Relaxed surfaces of Cr2Th3N6 (I4/mmm)

Miller indices refer to the conventional cell with roughly a = 3.9 Å, c = 19.4 Å. A slab's termination, or an adsorbate's site, needn't be the most stable one. Unless it was free, the lattice is the bulk crystal's, which may come from another functional.

A (105) slab (16 Cr, 48 N and 24 Th atoms), relaxed in r2SCAN:
88
Lattice="7.7274 0 0 -1.9356 13.6844 0 0 0 26.5526" pbc="T T F"
N 1.931 12.683 8.237
N 5.794 12.683 8.237
N 0.001 6.529 8.413
N 3.864 6.529 8.413
N 1.936 2.797 8.801
N 5.8 2.797 8.801
Th 1.933 5.385 8.964
Th 5.796 5.385 8.964
Th 0 13.659 9.079
Th 3.863 13.659 9.079
Cr 0.002 2.773 9.177
Cr 3.865 2.773 9.176
Cr 1.937 11.263 9.232
Cr 5.801 11.263 9.232
N -0.002 11.185 9.378
N 3.862 11.185 9.378
Th 0.001 8.457 9.652
Th 3.865 8.457 9.652
N 0.004 1.308 10.235
N 3.868 1.308 10.235
N 0.004 4.11 10.594
N 3.868 4.11 10.594
N 1.932 9.774 10.564
N 5.795 9.774 10.564
N 1.933 6.889 10.685
N 5.797 6.889 10.685
Th 1.935 2.514 11.631
Th 5.799 2.514 11.631
N 0.001 13.593 11.606
N 3.865 13.593 11.606
Cr 0.005 0.022 11.745
Cr 3.869 0.022 11.745
Th 0.003 11.029 11.852
Th 3.866 11.029 11.852
Cr 1.933 8.36 12.053
Cr 5.796 8.36 12.053
N 0.001 8.469 12.132
N 3.864 8.469 12.132
Th 0.002 5.833 12.293
Th 3.865 5.833 12.293
N 1.934 12.202 13
N 5.798 12.202 13
N 0.004 1.454 13.21
N 3.868 1.454 13.21
N 1.936 4.145 13.342
N 5.799 4.145 13.342
N 1.934 7.081 13.552
N 5.797 7.081 13.552
Th 0.003 13.45 14.259
Th 3.866 13.45 14.259
N 0.004 10.815 14.421
N 3.868 10.815 14.421
Cr 1.936 10.924 14.5
Cr 5.799 10.924 14.5
Th 0.002 8.255 14.7
Th 3.866 8.255 14.7
Cr 1.935 5.578 14.807
Cr 5.799 5.578 14.807
Th 0.005 3.086 14.921
Th 3.869 3.086 14.921
N 0.003 5.69 14.947
N 3.867 5.69 14.947
N 1.935 12.395 15.867
N 5.799 12.395 15.867
N 1.936 1.489 15.958
N 5.8 1.489 15.958
N 1.936 9.509 15.989
N 5.8 9.51 15.989
N 1.936 4.292 16.317
N 5.8 4.292 16.317
Th 0.004 10.827 16.901
Th 3.867 10.827 16.901
N 0.007 8.098 17.175
N 3.87 8.098 17.175
Cr 1.931 8.02 17.32
Cr 5.795 8.021 17.32
Cr 1.938 2.826 17.376
Cr 5.802 2.826 17.376
Th 0.005 5.625 17.474
Th 3.869 5.625 17.474
Th 0.007 0.214 17.588
Th 3.871 0.214 17.588
N 0.004 2.802 17.752
N 3.868 2.802 17.752
N 0.004 12.754 18.139
N 3.867 12.754 18.139
N 1.937 6.601 18.315
N 5.801 6.601 18.315

A (105) slab (16 Cr, 48 N and 24 Th atoms), relaxed in r2SCAN with the first 36 atoms held:
88
Lattice="7.7274 0 0 -1.9356 13.6844 0 0 0 26.3908" pbc="T T F"
Th 1.936 2.508 11.637
Th 5.799 2.508 11.637
N 0.001 13.558 11.739
N 3.864 13.558 11.739
Cr -1.931 13.664 11.844
Cr 1.933 13.664 11.844
Th 0.001 11.005 11.923
Th 3.865 11.005 11.923
Cr 1.934 8.347 12.001
Cr 5.798 8.347 12.001
N 0.002 8.453 12.107
N 3.866 8.453 12.107
Th 0.003 5.818 12.208
Th 3.867 5.818 12.208
N 1.933 12.194 13.107
N 5.797 12.194 13.107
N 0.004 1.439 13.299
N 3.868 1.439 13.299
N 1.936 4.161 13.284
N 5.799 4.161 13.284
N 1.935 7.09 13.475
N 5.799 7.09 13.475
Th 0.001 13.465 14.374
Th 3.865 13.465 14.374
N 0.002 10.83 14.476
N 3.866 10.83 14.476
Cr 1.934 10.937 14.581
Cr 5.798 10.937 14.581
Cr 1.936 5.62 14.738
Cr 5.799 5.62 14.738
Th 0.003 8.278 14.66
Th 3.867 8.278 14.66
N 0.004 5.726 14.844
N 3.867 5.726 14.844
Th 0.004 3.091 14.945
Th 3.868 3.091 14.945
N 1.934 9.527 8.187
N 5.797 9.527 8.187
N 1.933 12.631 8.309
N 5.797 12.63 8.309
N 0.002 6.407 8.389
N 3.866 6.407 8.389
N 1.937 2.735 8.841
N 5.8 2.735 8.841
Th 1.934 5.337 8.927
Th 5.798 5.337 8.927
Th 0.001 13.514 9.021
Th 3.865 13.514 9.021
Cr 1.933 10.9 9.084
Cr 5.797 10.9 9.084
Cr 0.003 2.664 9.22
Cr 3.866 2.665 9.22
Th 0.002 8.459 9.447
Th 3.866 8.459 9.447
N 0.002 11.184 9.526
N 3.865 11.184 9.526
N 0.005 1.269 10.324
N 3.868 1.269 10.324
N 0.005 4.042 10.595
N 3.869 4.042 10.595
N 1.935 6.887 10.646
N 5.799 6.887 10.646
N 1.933 9.93 10.819
N 5.797 9.93 10.819
N 1.939 9.523 15.977
N 5.803 9.523 15.977
N 1.936 12.433 16.053
N 5.799 12.433 16.053
N 1.944 1.292 16.219
N 5.807 1.292 16.219
N 1.937 4.267 16.199
N 5.8 4.267 16.199
Th 0.002 10.626 16.909
Th 3.866 10.626 16.909
N 0.005 8.169 17.187
N 3.869 8.169 17.187
Cr 1.937 8.04 17.339
Cr 5.8 8.04 17.339
Cr 1.938 2.84 17.443
Cr 5.802 2.84 17.443
Th 0.005 5.638 17.413
Th 3.869 5.638 17.413
Th 0.005 0.452 17.561
Th 3.868 0.452 17.561
N 0.007 2.835 17.707
N 3.87 2.835 17.707
N 1.937 6.558 18.285
N 5.801 6.558 18.285

A (101) slab (12 Cr, 36 N and 18 Th atoms), relaxed in r2SCAN:
66
Lattice="7.7274 0 0 -1.9326 9.884 0 0 0 26.3316" pbc="T T F"
N 0.003 1.304 7.765
N 3.867 1.304 7.765
Cr 1.933 1.714 7.927
Cr 5.797 1.714 7.927
N 1.937 3.377 8.669
N 5.8 3.377 8.669
N -0.001 7.312 8.775
N 3.862 7.312 8.775
Th 1.93 5.741 8.949
Th 5.794 5.741 8.949
Th 1.934 9.207 9.283
Th 5.797 9.207 9.283
N 1.935 0.787 9.572
N 5.798 0.787 9.572
Th 0.002 2.674 10.135
Th 3.866 2.674 10.135
N 0.006 4.984 10.551
N 3.869 4.984 10.551
Cr 0.001 6.997 10.888
Cr 3.865 6.997 10.888
N 1.934 7.158 10.883
N 5.797 7.158 10.883
N 0.003 0.464 11.514
N 3.867 0.464 11.514
Cr 1.935 0.621 11.586
Cr 5.798 0.621 11.586
N 1.933 2.665 12.072
N 5.797 2.665 12.072
Th 1.933 5.004 12.57
Th 5.797 5.004 12.57
N 0.002 6.761 12.85
N 3.865 6.761 12.85
Th 1.934 8.374 13.166
Th 5.798 8.374 13.166
N 1.935 0.102 13.482
N 5.799 0.102 13.482
Th 0.004 1.86 13.762
Th 3.868 1.86 13.762
N 0.004 4.199 14.259
N 3.868 4.199 14.259
Cr 0.002 6.242 14.746
Cr 3.866 6.242 14.746
N 1.934 6.4 14.818
N 5.798 6.4 14.818
N 1.935 9.589 15.449
N 5.798 9.589 15.449
Cr 0.003 9.75 15.444
Cr 3.867 9.75 15.444
N 1.932 1.879 15.781
N 5.795 1.879 15.781
Th 1.935 4.189 16.197
Th 5.798 4.189 16.197
N 0.002 6.077 16.759
N 3.866 6.077 16.759
Th 1.934 7.54 17.049
Th 5.798 7.54 17.049
Th 0.007 1.122 17.382
Th 3.871 1.122 17.382
N 0.006 9.435 17.556
N 3.869 9.435 17.556
N 0 3.486 17.662
N 3.864 3.486 17.662
Cr 0.004 5.149 18.404
Cr 3.868 5.149 18.404
N 1.934 5.559 18.567
N 5.797 5.559 18.567

A (001) slab (8 Cr, 24 N and 12 Th atoms), relaxed in r2SCAN:
44
Lattice="5.4651 0 0 0 5.463 0 0 0 33.0891" pbc="T T F"
N 0 0 7.843
N 2.733 2.732 7.843
Th 2.733 0 8.276
Th 0 2.732 8.276
Cr 0 0 9.779
Cr 2.733 2.732 9.779
N 1.366 1.366 9.991
N 4.099 1.366 9.991
N 1.366 4.097 9.991
N 4.099 4.097 9.991
Th 2.733 0 11.715
Th 0 2.732 11.715
N 1.366 1.366 13.365
N 4.099 1.366 13.365
N 1.366 4.097 13.365
N 4.099 4.097 13.365
Cr 0 0 13.529
Cr 2.733 2.732 13.529
Th 2.733 0 15.17
Th 0 2.732 15.17
N 0 0 15.588
N 2.733 2.732 15.588
N 2.733 0 17.501
N 0 2.732 17.501
Th 0 0 17.919
Th 2.733 2.732 17.919
Cr 2.733 0 19.56
Cr 0 2.732 19.56
N 1.366 1.366 19.725
N 4.099 1.366 19.725
N 1.366 4.097 19.725
N 4.099 4.097 19.725
Th 0 0 21.374
Th 2.733 2.732 21.374
N 1.366 1.366 23.098
N 4.099 1.366 23.098
N 1.366 4.097 23.098
N 4.099 4.097 23.098
Cr 2.733 0 23.311
Cr 0 2.732 23.311
Th 0 0 24.813
Th 2.733 2.732 24.813
N 2.733 0 25.246
N 0 2.732 25.246

A (103) slab (16 Cr, 48 N and 24 Th atoms), relaxed in r2SCAN with the first 34 atoms held:
88
Lattice="7.7274 0 0 1.9296 11.2938 0 0 0 29.4087" pbc="T T F"
Th 3.867 9.694 12.323
Th 7.73 9.694 12.323
Th 1.936 6.343 12.571
Th 5.799 6.343 12.571
N 1.935 11.234 13.244
N 5.799 11.234 13.244
N 1.936 3.812 13.308
N 5.8 3.812 13.308
Cr 3.868 3.94 13.385
Cr 7.732 3.94 13.385
N 1.936 8.346 13.768
N 5.799 8.346 13.768
Th 1.937 1.38 14.105
Th 5.801 1.38 14.105
N 3.868 5.709 14.442
N 7.732 5.709 14.442
Cr 1.936 10.114 14.825
Cr 5.799 10.114 14.825
N 3.867 10.243 14.902
N 7.731 10.243 14.902
N 3.869 2.82 14.966
N 7.733 2.82 14.966
Th 3.868 7.711 15.64
Th 7.732 7.711 15.64
Th 1.937 4.361 15.887
Th 5.801 4.361 15.887
N 1.938 1.829 16.624
N 5.802 1.829 16.624
N 1.936 9.251 16.56
N 5.8 9.251 16.56
Cr 3.87 1.958 16.701
Cr 7.733 1.958 16.701
N 1.937 6.363 17.084
N 5.801 6.363 17.084
N 3.865 9.417 8.452
N 7.729 9.417 8.452
Th 1.936 0.266 9.238
Th 5.8 0.266 9.238
Th 1.934 8.412 9.263
Th 5.797 8.412 9.263
N 3.867 1.909 9.666
N 7.731 1.909 9.666
N 1.936 5.861 9.772
N 5.799 5.861 9.772
Cr 3.867 5.957 10.113
Cr 7.73 5.957 10.113
N 1.933 10.357 10.515
N 5.797 10.357 10.515
Th 1.935 3.367 10.77
Th 5.799 3.367 10.77
N 3.869 7.616 11.144
N 7.733 7.616 11.144
Cr 3.867 0.849 11.513
Cr 7.731 0.849 11.513
N 1.935 0.998 11.54
N 5.799 0.998 11.54
N 3.867 4.751 11.534
N 7.731 4.751 11.534
Th 3.882 10.657 17.454
Th 7.746 10.657 17.454
N 3.888 3.701 17.703
N 7.752 3.701 17.703
Cr 1.935 8.121 18.175
Cr 5.799 8.121 18.175
N 3.867 8.271 18.301
N 7.731 8.271 18.301
N 3.847 0.926 18.438
N 7.71 0.926 18.438
Th 3.9 5.704 18.884
Th 7.764 5.704 18.885
Th 1.949 2.387 19.054
Th 5.813 2.387 19.054
N 3.816 11.128 19.905
N 7.679 11.128 19.905
N 1.935 4.538 20.022
N 5.799 4.538 20.022
N 1.875 7.256 20.006
N 5.739 7.256 20.006
Cr 2.021 11.06 20.086
Cr 5.884 11.06 20.087
Th 3.847 8.711 20.801
Th 7.71 8.711 20.801
Cr 2.062 5.924 21.25
Cr 5.926 5.924 21.25
N 1.891 9.926 21.369
N 5.755 9.927 21.369
N 3.767 6.178 21.62
N 7.63 6.178 21.62

A (107) slab (20 Cr, 60 N and 30 Th atoms), relaxed in r2SCAN:
110
Lattice="7.7274 0 0 1.9266 16.6382 0 0 0 27.3514" pbc="T T F"
N 1.934 7.247 8.07
N 5.798 7.247 8.07
Cr 1.939 5.688 8.843
Cr 5.803 5.688 8.843
Th 3.868 2.86 8.903
Th 7.731 2.86 8.903
N 3.866 5.565 8.972
N 7.73 5.565 8.972
Th 3.867 8.071 9.076
Th 7.73 8.071 9.076
N 3.866 10.882 9.235
N 7.729 10.882 9.235
N 1.938 1.418 9.362
N 5.801 1.418 9.362
N 1.931 14.607 9.423
N 5.795 14.607 9.423
Cr 1.932 10.806 9.612
Cr 5.796 10.806 9.612
Th 3.863 13.427 9.799
Th 7.727 13.427 9.799
N 1.935 4.094 9.985
N 5.799 4.094 9.985
N 1.935 9.201 10.434
N 5.799 9.202 10.434
Th 1.93 16.384 10.851
Th 5.794 16.384 10.851
Cr 1.936 2.407 11.126
Cr 5.799 2.407 11.126
N 3.868 2.554 11.216
N 7.731 2.554 11.216
N 1.934 11.905 11.216
N 5.797 11.905 11.216
Th 3.868 5.096 11.427
Th 7.732 5.096 11.427
N 3.868 7.624 11.568
N 7.731 7.624 11.568
Cr 1.936 7.716 11.748
Cr 5.799 7.716 11.748
N 3.863 14.668 11.718
N 7.727 14.668 11.718
Th 3.865 10.171 12.012
Th 7.729 10.171 12.012
N 1.936 0.875 12.295
N 5.799 0.875 12.295
N 1.937 6.049 12.766
N 5.8 6.049 12.766
Th 1.931 13.364 13.132
Th 5.795 13.364 13.132
Cr 3.862 15.876 13.331
Cr 7.726 15.876 13.331
N 1.935 8.892 13.399
N 5.799 8.892 13.399
N 1.93 15.934 13.447
N 5.794 15.934 13.447
Th 3.868 1.874 13.676
Th 7.732 1.874 13.676
N 3.869 4.452 13.904
N 7.733 4.452 13.904
Cr 1.937 4.51 14.021
Cr 5.801 4.51 14.021
N 3.864 11.494 13.952
N 7.728 11.494 13.952
Th 3.868 7.022 14.219
Th 7.732 7.022 14.219
N 3.863 14.337 14.585
N 7.726 14.337 14.585
N 1.937 2.873 15.056
N 5.801 2.873 15.056
Th 1.934 10.215 15.339
Th 5.798 10.215 15.339
N 1.936 5.718 15.633
N 5.8 5.718 15.633
Cr 3.864 12.67 15.603
Cr 7.727 12.67 15.603
N 1.932 12.762 15.783
N 5.795 12.762 15.783
Th 1.931 15.29 15.924
Th 5.795 15.29 15.924
N 3.869 1.194 16.136
N 7.732 1.194 16.136
N 3.866 8.481 16.135
N 7.729 8.481 16.135
Cr 1.937 1.341 16.225
Cr 5.801 1.341 16.225
Th 3.869 4.002 16.501
Th 7.733 4.002 16.501
N 3.864 11.184 16.917
N 7.728 11.184 16.917
N 3.864 16.292 17.367
N 7.728 16.292 17.367
Th 1.936 6.959 17.552
Th 5.8 6.959 17.552
Cr 3.867 9.58 17.739
Cr 7.731 9.58 17.739
N 3.868 5.779 17.928
N 7.732 5.779 17.928
N 1.935 2.33 17.99
N 5.799 2.33 17.99
N 1.933 9.504 18.116
N 5.797 9.504 18.116
Th 1.933 12.315 18.275
Th 5.796 12.315 18.275
Th 3.869 0.888 18.448
Th 7.733 0.888 18.448
N 1.933 14.821 18.38
N 5.797 14.821 18.38
Cr 3.86 14.698 18.509
Cr 7.724 14.698 18.509
N 3.865 13.139 19.281
N 7.729 13.139 19.282

A (100) slab (24 Cr, 72 N and 36 Th atoms), relaxed in r2SCAN:
132
Lattice="7.7274 0 0 0 19.3867 0 0 0 25.2792" pbc="T T F"
N 1.921 1.709 7.628
N 5.785 1.709 7.628
N 2.02 7.842 7.631
N 5.884 7.843 7.631
N 2.02 11.544 7.631
N 5.884 11.544 7.631
N 1.921 17.677 7.628
N 5.785 17.677 7.628
Cr 3.76 7.518 7.823
Cr 7.624 7.518 7.824
Cr 3.76 11.869 7.823
Cr 7.624 11.869 7.824
Th 3.852 0 7.859
Th 7.716 0 7.859
Th 3.859 3.407 8.117
Th 7.723 3.407 8.117
Th 3.859 15.979 8.117
Th 7.723 15.979 8.117
N 0.019 5.674 8.261
N 3.882 5.675 8.261
N 0.019 13.712 8.261
N 3.882 13.712 8.261
Th 1.934 9.693 9.48
Th 5.798 9.693 9.48
N 0.04 8.081 9.562
N 3.904 8.081 9.562
N 0.04 11.306 9.562
N 3.904 11.306 9.562
N 3.854 1.573 9.71
N 7.717 1.573 9.71
N 1.921 3.777 9.74
N 5.784 3.777 9.74
N 1.921 15.61 9.74
N 5.784 15.61 9.74
N 3.854 17.814 9.71
N 7.717 17.814 9.71
Cr 1.922 1.737 9.765
Cr 5.786 1.737 9.765
Th 1.914 6.143 9.778
Th 5.777 6.143 9.778
Th 1.914 13.243 9.778
Th 5.777 13.243 9.778
Cr 1.922 17.65 9.765
Cr 5.786 17.65 9.765
Cr 0.004 7.891 11.556
Cr 3.867 7.891 11.556
N 1.934 8.039 11.552
N 5.798 8.039 11.552
N 1.934 11.348 11.552
N 5.798 11.348 11.552
Cr 0.004 11.496 11.556
Cr 3.867 11.496 11.556
N 1.923 1.644 11.744
N 5.787 1.644 11.744
N 3.862 5.786 11.707
N 7.726 5.786 11.707
N 3.862 13.601 11.707
N 7.726 13.601 11.707
N 1.923 17.743 11.744
N 5.787 17.743 11.744
Th 3.855 0 11.796
Th 7.718 0 11.796
Th 3.854 3.405 11.807
Th 7.718 3.405 11.807
Th 3.854 15.982 11.807
Th 7.718 15.982 11.807
Th 1.935 6.289 13.473
Th 5.798 6.289 13.473
N 0.002 8.05 13.535
N 3.866 8.05 13.535
Th 1.934 9.693 13.484
Th 5.798 9.693 13.484
N 0.002 11.337 13.535
N 3.866 11.337 13.535
Th 1.935 13.098 13.473
Th 5.798 13.098 13.473
N 1.926 3.908 13.572
N 5.79 3.908 13.572
N 1.926 15.479 13.572
N 5.79 15.479 13.572
N 3.854 1.654 13.727
N 7.718 1.654 13.727
Cr 1.921 1.802 13.723
Cr 5.785 1.802 13.723
Cr 1.921 17.584 13.723
Cr 5.785 17.584 13.723
N 3.854 17.732 13.727
N 7.718 17.732 13.727
Th 3.875 3.55 15.502
Th 0.012 3.55 15.501
N 0.005 5.917 15.539
N 3.868 5.917 15.539
Cr 0.003 7.957 15.514
Cr 3.867 7.957 15.514
Cr 0.003 11.43 15.514
Cr 3.867 11.43 15.514
N 0.005 13.47 15.539
N 3.868 13.47 15.539
Th 0.012 15.837 15.501
Th 3.875 15.837 15.502
N 1.935 8.121 15.569
N 5.799 8.121 15.569
N 1.935 11.266 15.569
N 5.799 11.266 15.569
N 1.885 1.612 15.718
N 5.748 1.613 15.717
N 1.885 17.775 15.718
N 5.748 17.774 15.717
Th 3.855 0 15.799
Th 7.719 0 15.799
N 1.906 4.019 17.018
N 5.77 4.019 17.018
N 1.906 15.368 17.018
N 5.77 15.368 17.018
Th 1.93 6.286 17.162
Th 5.794 6.286 17.162
Th 1.93 13.101 17.162
Th 5.794 13.101 17.162
Th 1.936 9.693 17.421
Th 5.8 9.693 17.421
Cr 2.028 2.175 17.456
Cr 5.892 2.175 17.456
Cr 2.028 17.212 17.456
Cr 5.892 17.211 17.456
N 3.769 1.851 17.648
N 7.632 1.851 17.648
N 3.769 17.536 17.648
N 7.632 17.536 17.648
N 0.004 7.984 17.651
N 3.867 7.984 17.651
N 0.004 11.403 17.651
N 3.867 11.403 17.651
